Relaxed structures from a DFT study of these cases:
- tetrakis(tert-butoxo)hafnium adsorbed on a full inhibitor layer of trimethoxy(propyl)silane (bound by Si(nPr)(OMe)3 + H* → SiC5H13O2* + CH4O; 2.8 per nm²) on amorphous SiO2 with 4.1 OH per nm²
- the reaction O-H* + Hf(OtBu)4 → O-Hf(OtBu)3* + tBuOH (Hf(OtBu)4 = tetrakis(tert-butoxo)hafnium) at a full inhibitor layer of trimethoxy(propyl)silane (bound by Si(nPr)(OMe)3 + H* → SiC5H13O2* + CH4O; 2.8 per nm²) on amorphous SiO2 with 4.1 OH per nm²
- the reaction O-[C5H13O2Si]* + Hf(OtBu)4 → O-Hf(OtBu)3* + [C5H13O2Si]OtBu (Hf(OtBu)4 = tetrakis(tert-butoxo)hafnium) at a full inhibitor layer of trimethoxy(propyl)silane (bound by Si(nPr)(OMe)3 + H* → SiC5H13O2* + CH4O; 2.8 per nm²) on amorphous SiO2 with 4.1 OH per nm²
- tetrakis(tert-butoxo)hafnium adsorbed on a full inhibitor layer of trimethoxy(propyl)silane (bound by Si(nPr)(OMe)3 + H* → SiC5H13O2* + CH4O; 2.8 per nm²), less one molecule per cell, on amorphous SiO2 with 4.1 OH per nm²
- the reaction O-H* + Hf(OtBu)4 → O-Hf(OtBu)3* + tBuOH (Hf(OtBu)4 = tetrakis(tert-butoxo)hafnium) at a full inhibitor layer of trimethoxy(propyl)silane (bound by Si(nPr)(OMe)3 + H* → SiC5H13O2* + CH4O; 2.8 per nm²), less one molecule per cell, on amorphous SiO2 with 4.1 OH per nm²
- the reaction O-[C5H13O2Si]* + Hf(OtBu)4 → O-Hf(OtBu)3* + [C5H13O2Si]OtBu (Hf(OtBu)4 = tetrakis(tert-butoxo)hafnium) at a full inhibitor layer of trimethoxy(propyl)silane (bound by Si(nPr)(OMe)3 + H* → SiC5H13O2* + CH4O; 2.8 per nm²), less one molecule per cell, on amorphous SiO2 with 4.1 OH per nm²

They can include metastable forms and reference structures, such as a clean host or a free molecule. Learned potentials proposed many of the starting structures, and made any amorphous part.

A slab (C31H84HfO70Si32), relaxed in r2SCAN+rVV10 with the first 34 atoms held:
218
Lattice="12.0481 0 0 -0.1842 12.0409 0 0 0 32.5" pbc="T T F"
H 6.495 8.504 6
H 1.397 2.37 6.221
H 5.891 4.253 6.189
H 11.44 11.547 6.236
O 0.269 11.591 6.618
O 0.771 2.226 6.933
O 8.161 3.645 7.092
H 10.633 4.226 7.212
Si 6.606 3.958 7.436
Si 6.571 8.685 7.449
Si 0.771 0.764 7.654
O 7.192 10.182 7.744
H 2.94 4.14 7.884
Si 9.444 3.98 8.027
O 5.941 2.668 8.148
O 7.549 7.546 8.092
O 5.076 8.57 8.086
O 2.237 0.405 8.21
O 6.488 5.182 8.481
O 9.145 0.083 8.704
O 11.695 0.874 8.784
O 9.067 5.368 8.81
O 3.884 10.753 8.875
O 9.703 2.679 8.951
Si 7.654 6.183 8.968
Si 7.948 10.878 9.001
Si 3.326 0.06 9.347
Si 10.2 1.178 9.301
Si 4.285 9.267 9.312
O 8.806 9.659 9.647
O 2.968 8.441 9.835
O 6.863 11.426 10.101
O 5.329 9.28 10.562
O 2.308 11.819 10.685
Si 3.007 4.3 9.328
O 3.007 5.894 9.482
O 4.469 1.162 9.659
Si 5.357 2.515 9.659
O 4.371 3.741 9.989
O 1.784 3.6 10.131
O 7.294 6.468 10.513
Si 2.845 7.029 10.587
O 6.534 2.622 10.773
O 10.36 1.113 10.903
Si 9.187 9.47 11.22
O 1.404 6.802 11.306
O 10.664 10.019 11.499
O 11.732 3.304 11.576
O 4.121 7.048 11.602
O 9.035 3.179 11.747
Si 1.302 3.329 11.655
O 9.005 7.954 11.734
Si 7.114 11.487 11.715
Si 10.451 2.38 11.922
Si 4.977 8.407 11.923
O 7.96 0.867 12.036
Si 7.603 2.439 11.974
Si 7.663 7.069 11.959
Si 1.985 0.307 12.117
O 8.163 10.345 12.102
O 1.964 1.938 12.196
O 0.3 11.843 12.32
O 6.405 7.951 12.529
O 1.753 4.579 12.623
Si 1.204 6.112 12.769
Si 11.409 10.633 12.793
O 5.896 11.316 12.777
O 4.004 9.282 12.874
O 7.963 5.897 13.011
O 2.717 11.637 13.249
O 0.254 9.384 13.314
O 10.732 1.84 13.41
O 11.765 6.057 13.417
O 7.051 2.79 13.454
O 1.953 7.196 13.742
Si 3.34 10.31 13.939
O 10.381 11.285 13.878
Si 1.139 8.498 14.338
Si 5.921 11.336 14.422
Si 10.266 0.735 14.492
O 9.332 4.196 14.473
Si 8.598 5.649 14.476
H 0.753 2.965 14.663
O 8.717 1.053 14.822
Si 7.35 1.943 14.829
O 9.695 6.816 14.791
Si 11.276 6.526 14.917
O 2.281 9.5 14.873
O 4.489 10.795 14.943
O 6.206 0.801 14.962
H 4.501 7.557 15.014
O 7.028 10.336 15.044
H 2.298 2.166 15.056
H 10.055 4.082 15.102
C 1.551 2.886 15.406
O 0.074 7.849 15.374
H 9.797 9.361 15.353
H 2.026 3.862 15.511
O 7.452 5.609 15.621
O 11.078 0.924 15.862
H 7.029 6.467 15.866
H 7.211 3.861 15.979
O 11.565 5.343 15.993
C 4.83 7.667 16.049
O 7.201 2.896 16.112
O 6.232 7.937 16.09
Si 6.939 9.399 16.395
C 9.644 9.559 16.411
H 4.255 8.465 16.523
O 1.072 11.864 16.53
H 4.647 6.732 16.581
H 9.641 10.639 16.574
O 1.02 2.512 16.672
H 4.821 3.344 16.743
H 3.269 0.281 16.804
Si 0.271 1.08 16.907
O 8.426 8.972 16.853
H 10.455 9.106 16.978
H 9.616 2.867 17.143
H 2.605 10.637 17.09
H 2.191 6.992 17.155
C 2.303 11.677 17.218
H 3.785 4.635 17.389
H 8.93 4.479 17.467
H 5.002 10.472 17.474
H 3.317 2.944 17.604
C 4.168 3.626 17.57
Si 11.497 5.445 17.648
C 6.047 10.292 17.749
H 9.277 0.351 17.826
O 10.488 6.722 17.83
H 6.497 11.29 17.833
C 9.528 3.664 17.885
H 6.742 4.474 18.128
H 1.021 7.838 18.133
C 1.759 7.028 18.161
H 6.215 1.941 18.32
O 10.817 4.114 18.284
H 1.731 4.844 18.267
H 2.208 11.884 18.29
C 1.071 5.692 18.472
H 11.101 10.959 18.596
C 11.824 1.024 18.688
H 9.005 3.265 18.756
H 5.595 5.637 18.809
C 9.471 0.056 18.861
C 4.923 3.58 18.893
C 6.022 4.638 18.928
H 9.032 7.712 18.851
H 11.349 1.968 18.964
H 3.319 8.325 18.963
H 5.646 8.594 19.028
H 4.715 1.443 19.136
C 5.512 2.191 19.118
C 9.923 7.122 19.068
C 6.121 9.579 19.103
H 8.706 11.196 19.069
C 10.774 11.868 19.113
H 0.723 1.021 19.243
H 3.607 6.593 19.216
C 2.837 7.368 19.183
H 7.168 9.385 19.359
H 9.092 0.858 19.501
H 0.874 5.627 19.55
H 10.63 7.737 19.635
H 9.643 6.256 19.68
O 4.001 3.856 19.936
H 6.549 4.606 19.885
H 4.404 10.556 19.998
H 6.036 2.157 20.077
H 2.402 7.434 20.185
C 5.465 10.392 20.209
H 10.92 11.673 20.18
H 5.936 11.376 20.286
H 11.301 4.067 20.733
H 6.011 7.248 20.996
H 5.542 9.902 21.181
H 11.801 6.488 21.359
H 11.782 2.774 21.84
C 11.414 3.802 21.786
Hf 3.475 4.203 21.754
O 1.593 4.659 21.798
H 7.078 6.185 21.925
C 6.406 7.042 21.992
H 3.918 8.177 22.066
H 5.54 0.813 22.173
H 3.936 0.079 22.284
H 10.434 3.845 22.267
H 6.981 7.91 22.326
C 11.921 6.187 22.401
C 0.353 4.741 22.477
O 4.545 5.631 22.453
O 3.772 2.651 22.841
C 4.764 0.487 22.867
H 10.962 6.312 22.909
H 0.606 6.849 22.868
C 5.262 6.737 22.956
C 4.308 7.923 23.054
H 4.814 8.801 23.462
H 4.988 11.732 23.494
C 4.289 1.665 23.71
H 3.467 7.674 23.705
H 6.231 2.602 23.796
C 0.558 4.322 23.93
H 0.938 3.299 23.972
H 2.328 0.846 24.088
H 6.462 5.499 24.257
C 5.804 6.367 24.333
H 1.282 4.982 24.415
C 5.452 2.274 24.488
H 11.67 4.368 24.492
C 3.174 1.235 24.658
H 6.368 7.195 24.768
H 4.98 6.117 25.005
H 5.11 3.142 25.055
H 5.885 1.551 25.182
H 2.832 2.086 25.249
H 3.521 0.455 25.339

A slab (C31H84HfO70Si32), relaxed in r2SCAN+rVV10 with the first 34 atoms held:
218
Lattice="12.0481 0 0 -0.1842 12.0409 0 0 0 32.5" pbc="T T F"
H 6.495 8.504 6
H 1.397 2.37 6.221
H 5.891 4.253 6.189
H 11.44 11.547 6.236
O 0.269 11.591 6.618
O 0.771 2.226 6.933
O 8.161 3.645 7.092
H 10.633 4.226 7.212
Si 6.606 3.958 7.436
Si 6.571 8.685 7.449
Si 0.771 0.764 7.654
O 7.192 10.182 7.744
H 2.94 4.14 7.884
Si 9.444 3.98 8.027
O 5.941 2.668 8.148
O 7.549 7.546 8.092
O 5.076 8.57 8.086
O 2.237 0.405 8.21
O 6.488 5.182 8.481
O 9.145 0.083 8.704
O 11.695 0.874 8.784
O 9.067 5.368 8.81
O 3.884 10.753 8.875
O 9.703 2.679 8.951
Si 7.654 6.183 8.968
Si 7.948 10.878 9.001
Si 3.326 0.06 9.347
Si 10.2 1.178 9.301
Si 4.285 9.267 9.312
O 8.806 9.659 9.647
O 2.968 8.441 9.835
O 6.863 11.426 10.101
O 5.329 9.28 10.562
O 2.308 11.819 10.685
Si 3.003 4.303 9.329
O 3.006 5.897 9.486
O 4.469 1.163 9.66
Si 5.355 2.518 9.659
O 4.366 3.742 9.987
O 1.78 3.608 10.136
O 7.299 6.465 10.515
Si 2.845 7.031 10.592
O 6.528 2.635 10.776
O 10.359 1.113 10.902
Si 9.193 9.468 11.217
O 1.408 6.804 11.319
O 10.677 10.003 11.481
O 11.729 3.307 11.58
O 4.121 7.053 11.608
O 9.035 3.183 11.745
Si 1.298 3.333 11.659
O 9.006 7.955 11.736
Si 7.119 11.489 11.717
Si 10.449 2.38 11.921
Si 4.98 8.41 11.924
O 7.957 0.875 12.018
Si 7.602 2.446 11.972
Si 7.666 7.067 11.963
Si 1.984 0.31 12.114
O 8.177 10.352 12.1
O 1.96 1.94 12.195
O 0.3 11.84 12.31
O 6.408 7.95 12.529
O 1.748 4.578 12.635
Si 1.208 6.114 12.782
Si 11.423 10.616 12.774
O 5.916 11.317 12.797
O 4.012 9.294 12.875
O 7.973 5.9 13.02
O 2.715 11.644 13.248
O 0.28 9.374 13.29
O 10.729 1.822 13.401
O 11.769 6.069 13.431
O 7.059 2.79 13.459
O 1.966 7.193 13.754
Si 3.343 10.32 13.938
O 10.389 11.253 13.859
Si 1.151 8.501 14.337
Si 5.921 11.348 14.444
Si 10.257 0.702 14.463
O 9.385 4.203 14.454
Si 8.626 5.641 14.475
H 0.802 2.746 14.685
O 8.699 0.992 14.764
Si 7.368 1.929 14.823
O 9.699 6.828 14.805
H 4.611 7.563 14.822
Si 11.283 6.543 14.931
O 2.288 9.507 14.873
O 4.481 10.813 14.949
O 6.196 0.817 14.976
H 10.068 4.067 15.121
O 7.015 10.347 15.091
H 2.358 2.014 15.161
O 0.079 7.872 15.377
H 9.8 9.383 15.406
C 1.578 2.725 15.456
H 2.019 3.719 15.532
O 7.495 5.571 15.635
O 11.045 0.9 15.84
H 7.066 6.429 15.872
C 4.886 7.589 15.878
H 7.305 3.839 15.998
O 11.57 5.369 16.015
O 6.277 7.886 16.018
O 7.311 2.871 16.12
H 4.704 6.606 16.312
H 4.266 8.327 16.39
Si 6.924 9.357 16.403
C 9.606 9.622 16.448
H 9.525 10.706 16.556
O 1.019 2.386 16.721
H 4.897 2.983 16.744
O 0.929 11.733 16.662
H 2.254 6.49 16.801
O 8.416 8.975 16.891
Si 0.176 1.007 16.952
H 2.58 10.602 17.044
H 10.434 9.256 17.054
H 3 0.296 17.322
H 3.736 4.224 17.253
H 4.966 10.468 17.379
C 2.109 11.506 17.423
C 4.203 3.278 17.531
H 3.414 2.529 17.615
Si 11.556 5.473 17.671
C 5.943 10.148 17.759
H 8.973 3.239 17.915
C 2.197 6.477 17.897
O 10.721 6.863 17.894
H 6.604 4.507 18.04
H 8.825 5.007 17.961
H 0.917 8.236 18.005
H 6.461 11.076 18.04
H 9.476 0.696 18.144
H 1.585 4.4 18.111
H 2.641 8.589 18.138
O 10.733 4.234 18.33
H 3.197 6.202 18.251
H 6.455 1.944 18.432
C 9.315 4.143 18.42
C 1.211 5.4 18.36
C 1.863 7.872 18.412
H 1.876 11.365 18.485
C 11.541 1.075 18.669
H 5.313 5.533 18.685
H 5.264 8.328 18.72
H 10.137 11.323 18.736
C 5.875 4.609 18.843
C 10.203 0.359 18.893
H 11.438 2.135 18.919
C 4.926 3.415 18.863
H 9.307 7.884 18.947
C 5.755 9.268 19
C 10.236 7.346 19.136
H 5.002 1.282 19.21
C 5.689 2.133 19.188
H 0.244 0.675 19.361
H 6.732 8.988 19.407
H 9.027 4.095 19.474
H 1.15 5.411 19.455
H 1.79 7.868 19.504
H 10.963 8.03 19.586
H 3.94 10.231 19.677
H 6.405 4.689 19.795
H 10.044 6.531 19.843
O 3.954 3.64 19.876
C 4.929 9.974 20.066
H 6.173 2.217 20.167
C 9.642 0.608 20.288
H 8.685 0.1 20.435
H 5.411 10.906 20.373
H 9.485 1.677 20.457
H 3.135 0.362 20.63
H 11.491 4.328 20.77
H 4.79 9.356 20.954
H 10.334 0.253 21.057
H 5.79 6.8 21.227
H 1.511 0.52 21.322
H 0.104 6.741 21.276
C 2.512 0.117 21.493
H 2.258 11.07 21.574
Hf 3.476 3.836 21.728
C 11.597 4.102 21.833
O 1.822 4.846 21.808
H 11.912 3.059 21.926
H 7.438 5.014 21.914
H 5.161 0.429 22.173
H 10.621 4.211 22.314
C 0.179 6.482 22.333
C 5.582 7.003 22.28
H 4.545 7.337 22.37
C 0.584 5.019 22.481
O 3.2 2.13 22.567
O 4.91 4.742 22.636
H 6.237 7.811 22.614
C 3.107 0.732 22.756
H 11.263 6.675 22.809
H 0.93 7.128 22.792
C 4.51 0.193 23.017
C 7.219 5.224 22.963
C 5.79 5.739 23.112
H 4.314 11.15 23.151
H 7.939 5.961 23.326
H 7.346 4.301 23.533
H 1.204 0.888 23.764
H 4.927 0.654 23.914
C 2.197 0.476 23.954
H 1.09 3.618 24.046
C 0.769 4.658 23.953
H 1.913 11.447 24.146
H 1.53 5.299 24.404
H 11.886 4.783 24.511
C 5.464 6.004 24.579
H 4.434 6.354 24.676
H 2.606 0.954 24.846
H 6.129 6.762 24.998
H 5.573 5.086 25.158

A slab (C15H48O66Si32), relaxed in r2SCAN+rVV10 with the first 34 atoms held:
161
Lattice="12.0481 0 0 -0.1842 12.0409 0 0 0 30" pbc="T T F"
H 6.495 8.504 6
H 1.397 2.37 6.221
H 5.891 4.253 6.189
H 11.44 11.547 6.235
O 0.269 11.591 6.618
O 0.771 2.226 6.933
O 8.161 3.645 7.092
H 10.633 4.226 7.212
Si 6.606 3.958 7.436
Si 6.571 8.685 7.449
Si 0.771 0.764 7.654
O 7.192 10.182 7.744
H 2.94 4.14 7.884
Si 9.444 3.98 8.027
O 5.941 2.668 8.148
O 7.549 7.546 8.092
O 5.076 8.57 8.086
O 2.237 0.405 8.21
O 6.488 5.182 8.481
O 9.145 0.083 8.704
O 11.695 0.874 8.784
O 9.067 5.368 8.81
O 3.884 10.753 8.875
O 9.703 2.679 8.951
Si 7.654 6.183 8.968
Si 7.948 10.878 9.001
Si 3.326 0.06 9.346
Si 10.2 1.178 9.301
Si 4.285 9.267 9.312
O 8.806 9.659 9.647
O 2.968 8.441 9.835
O 6.863 11.426 10.101
O 5.329 9.28 10.562
O 2.308 11.819 10.685
Si 3.01 4.302 9.327
O 3.02 5.896 9.478
O 4.469 1.161 9.659
Si 5.357 2.514 9.66
O 4.37 3.739 9.989
O 1.783 3.61 10.131
O 7.297 6.466 10.515
Si 2.848 7.028 10.584
O 6.528 2.62 10.78
O 10.353 1.111 10.903
Si 9.186 9.469 11.219
O 1.404 6.794 11.295
O 10.662 10.019 11.499
O 11.725 3.306 11.561
O 4.119 7.051 11.606
O 9.028 3.178 11.743
Si 1.293 3.331 11.651
O 9.005 7.954 11.737
Si 7.111 11.484 11.719
Si 10.445 2.383 11.916
Si 4.976 8.41 11.921
O 7.95 0.866 12.044
Si 7.597 2.439 11.983
Si 7.664 7.066 11.962
Si 1.978 0.309 12.112
O 8.163 10.343 12.102
O 1.956 1.94 12.191
O 0.292 11.846 12.313
O 6.404 7.95 12.528
O 1.739 4.576 12.628
Si 1.197 6.111 12.758
Si 11.404 10.637 12.792
O 5.901 11.301 12.788
O 4.005 9.294 12.867
O 7.966 5.899 13.02
O 2.704 11.64 13.248
O 0.252 9.388 13.311
O 10.734 1.845 13.402
O 11.752 6.07 13.397
O 7.054 2.797 13.464
O 1.949 7.193 13.73
Si 3.335 10.316 13.933
O 10.378 11.29 13.878
Si 1.137 8.496 14.327
Si 5.914 11.337 14.434
Si 10.268 0.745 14.487
O 9.347 4.176 14.453
Si 8.607 5.624 14.477
H 0.947 2.774 14.741
H 4.851 7.497 14.669
O 8.723 1.065 14.829
Si 7.348 1.951 14.845
O 9.698 6.791 14.817
Si 11.285 6.517 14.909
O 2.283 9.492 14.862
O 4.472 10.811 14.946
O 6.209 0.803 14.956
H 10.079 4.056 15.07
O 7.002 10.333 15.087
H 2.453 1.918 15.166
H 9.623 9.313 15.314
O 0.074 7.845 15.365
C 1.725 2.664 15.502
H 2.232 3.623 15.618
O 7.472 5.577 15.631
C 4.963 7.581 15.75
O 11.102 0.949 15.842
H 7.091 6.449 15.899
H 7.204 3.852 16.031
O 11.602 5.318 15.962
O 7.188 2.884 16.137
O 6.318 7.898 16.077
H 4.273 8.335 16.127
H 4.721 6.618 16.202
Si 6.915 9.399 16.44
C 9.618 9.544 16.377
H 9.743 10.62 16.507
O 0.926 11.642 16.608
O 1.157 2.304 16.758
Si 0.25 0.959 16.945
H 2.27 6.724 16.871
H 10.44 9.019 16.858
O 8.406 9.11 16.989
H 9.54 2.953 17.184
H 2.341 10.274 17.153
H 2.908 11.954 17.173
C 2.061 11.298 17.396
H 8.958 4.599 17.537
H 4.823 10.132 17.474
H 9.212 0.364 17.637
Si 11.605 5.405 17.617
C 5.879 10.175 17.764
H 6.118 11.245 17.817
C 9.528 3.751 17.928
C 2.017 6.779 17.936
O 10.725 6.765 17.856
H 1.37 7.657 18.039
H 1.811 4.61 18.089
O 10.861 4.123 18.274
C 1.248 5.515 18.339
H 3.805 7.894 18.463
H 1.839 11.356 18.467
H 3.972 6.144 18.638
H 10.897 10.91 18.605
C 9.309 0.096 18.692
C 11.712 0.948 18.698
H 9.026 3.378 18.822
C 3.282 6.983 18.757
H 11.273 1.919 18.939
H 8.487 11.271 18.876
H 9.533 7.99 18.963
C 10.306 7.24 19.127
H 5.897 8.45 19.076
C 6.066 9.53 19.144
C 10.571 11.845 19.075
H 0.575 0.893 19.306
H 8.918 0.935 19.273
H 1.123 5.493 19.43
H 7.106 9.646 19.463
H 9.895 6.429 19.737
H 11.143 7.697 19.666
H 3.044 7.066 19.821
H 4.089 9.988 19.903
C 5.135 10.129 20.189
H 10.619 11.67 20.154
H 5.306 11.204 20.289
H 5.278 9.671 21.17

A slab (C15H48O66Si32), relaxed in r2SCAN+rVV10 with the first 34 atoms held:
161
Lattice="12.0481 0 0 -0.1842 12.0409 0 0 0 30" pbc="T T F"
H 6.495 8.504 6
H 1.397 2.37 6.221
H 5.891 4.253 6.189
H 11.44 11.547 6.235
O 0.269 11.591 6.618
O 0.771 2.226 6.933
O 8.161 3.645 7.092
H 10.633 4.226 7.212
Si 6.606 3.958 7.436
Si 6.571 8.685 7.449
Si 0.771 0.764 7.654
O 7.192 10.182 7.744
H 2.94 4.14 7.884
Si 9.444 3.98 8.027
O 5.941 2.668 8.148
O 7.549 7.546 8.092
O 5.076 8.57 8.086
O 2.237 0.405 8.21
O 6.488 5.182 8.481
O 9.145 0.083 8.704
O 11.695 0.874 8.784
O 9.067 5.368 8.81
O 3.884 10.753 8.875
O 9.703 2.679 8.951
Si 7.654 6.183 8.968
Si 7.948 10.878 9.001
Si 3.326 0.06 9.346
Si 10.2 1.178 9.301
Si 4.285 9.267 9.312
O 8.806 9.659 9.647
O 2.968 8.441 9.835
O 6.863 11.426 10.101
O 5.329 9.28 10.562
O 2.308 11.819 10.685
Si 3.019 4.306 9.331
O 3.029 5.899 9.483
O 4.475 1.16 9.662
Si 5.366 2.511 9.664
O 4.381 3.738 9.993
O 1.794 3.618 10.142
O 7.313 6.459 10.524
Si 2.849 7.03 10.593
O 6.556 2.622 10.776
O 10.347 1.085 10.901
Si 9.206 9.471 11.212
O 1.409 6.785 11.306
O 10.682 10.027 11.474
O 11.738 3.273 11.558
O 4.124 7.054 11.61
Si 1.31 3.331 11.662
O 9.023 7.957 11.722
Si 7.117 11.465 11.719
O 9.063 3.152 11.846
Si 10.491 2.324 11.931
Si 4.971 8.419 11.924
O 7.965 0.848 12.035
Si 7.598 2.41 11.998
Si 7.668 7.094 11.966
Si 1.99 0.308 12.119
O 8.18 10.337 12.098
O 1.972 1.939 12.188
O 0.303 11.846 12.33
O 6.408 7.979 12.519
O 1.731 4.575 12.645
Si 1.192 6.116 12.779
Si 11.415 10.624 12.785
O 5.918 11.287 12.795
O 3.995 9.3 12.863
O 7.968 5.976 13.07
O 2.746 11.647 13.225
O 0.262 9.376 13.29
O 10.768 1.809 13.421
O 11.748 6.072 13.417
O 7.056 2.765 13.477
H 9.32 3.876 13.56
O 1.949 7.199 13.744
Si 3.336 10.326 13.941
O 10.363 11.259 13.859
Si 1.134 8.507 14.34
Si 5.934 11.305 14.445
Si 10.289 0.706 14.508
O 9.319 4.219 14.464
Si 8.598 5.67 14.533
H 4.625 7.924 14.724
O 8.754 1.076 14.844
H 3.008 2.072 14.796
Si 7.36 1.93 14.872
O 9.729 6.777 14.922
O 2.279 9.511 14.864
O 4.489 10.791 14.947
O 6.24 0.768 14.974
H 1.334 2.648 14.98
Si 11.317 6.494 14.956
O 7.017 10.29 15.088
O 0.072 7.861 15.373
C 2.148 2.098 15.465
O 1.77 0.756 15.749
O 7.474 5.58 15.689
C 4.855 7.603 15.737
H 4.697 6.527 15.8
H 9.761 9.857 15.767
O 11.152 0.837 15.856
H 7.048 6.434 15.949
O 11.759 5.34 15.998
H 7.225 3.839 16.054
O 6.221 7.863 16.052
O 7.168 2.871 16.151
H 2.437 2.629 16.377
H 4.184 8.11 16.435
Si 6.889 9.329 16.421
Si 0.458 0.353 16.634
H 9.684 3.287 16.731
H 2.613 5.807 16.718
O 0.228 10.762 16.673
C 9.564 9.599 16.807
O 8.348 8.866 16.929
H 10.369 8.962 17.163
H 4.892 10.381 17.366
H 9.531 10.515 17.406
H 0.604 8.949 17.529
H 1.997 10.055 17.513
Si 11.755 5.305 17.64
C 0.912 9.988 17.648
C 5.9 10.175 17.741
C 9.618 3.644 17.758
H 8.899 4.468 17.804
C 2.523 5.95 17.801
H 2.264 7.006 17.947
H 6.344 11.162 17.926
O 11.063 6.736 18.034
H 4.668 6.261 18.117
H 1.666 4.008 18.18
O 10.903 4.054 18.224
C 0.502 1.092 18.331
H 0.095 2.108 18.288
H 4.132 4.592 18.307
C 1.4 5.06 18.335
H 2.571 1.724 18.407
H 9.269 2.834 18.397
C 3.851 5.635 18.479
H 0.655 10.315 18.661
H 5.433 8.377 18.851
H 2.324 0.113 19.012
H 11.843 0.533 18.959
C 1.883 1.114 19.003
H 9.468 7.586 18.987
C 5.818 9.383 19.052
C 10.364 7.017 19.237
H 1.324 5.176 19.424
H 6.824 9.242 19.459
H 3.776 5.78 19.559
H 3.911 10.175 19.706
H 10.07 6.099 19.755
H 10.993 7.613 19.904
C 4.93 10.064 20.087
H 5.302 11.063 20.323
C 1.827 1.655 20.426
H 1.412 2.665 20.44
H 2.817 1.687 20.885
H 4.881 9.493 21.016
H 1.185 1.03 21.052
